Relaxed crystal structures

ScMg2Ge2 (P-3m1), relaxed in r2SCAN:
{"group": "P-3m1", "cell": {"a": 4.31, "c": 6.588}, "sites": [["Sc", "1a", 0, 0, 0], ["Mg", "2d", "1/3", "2/3", 0.3533], ["Ge", "2d", "1/3", "2/3", 0.787]]}

ScRh2Sn2 (P4/nmm), relaxed in r2SCAN:
{"group": "P4/nmm", "origin": 2, "cell": {"a": 4.253, "c": 11.046}, "sites": [["Sc", "2c", 0.25, 0.25, 0.2555], ["Sn", "2a", 0.75, 0.25, 0], ["Rh", "2c", 0.25, 0.25, 0.8598], ["Rh", "2b", 0.75, 0.25, 0.5], ["Sn", "2c", 0.25, 0.25, 0.6326]]}
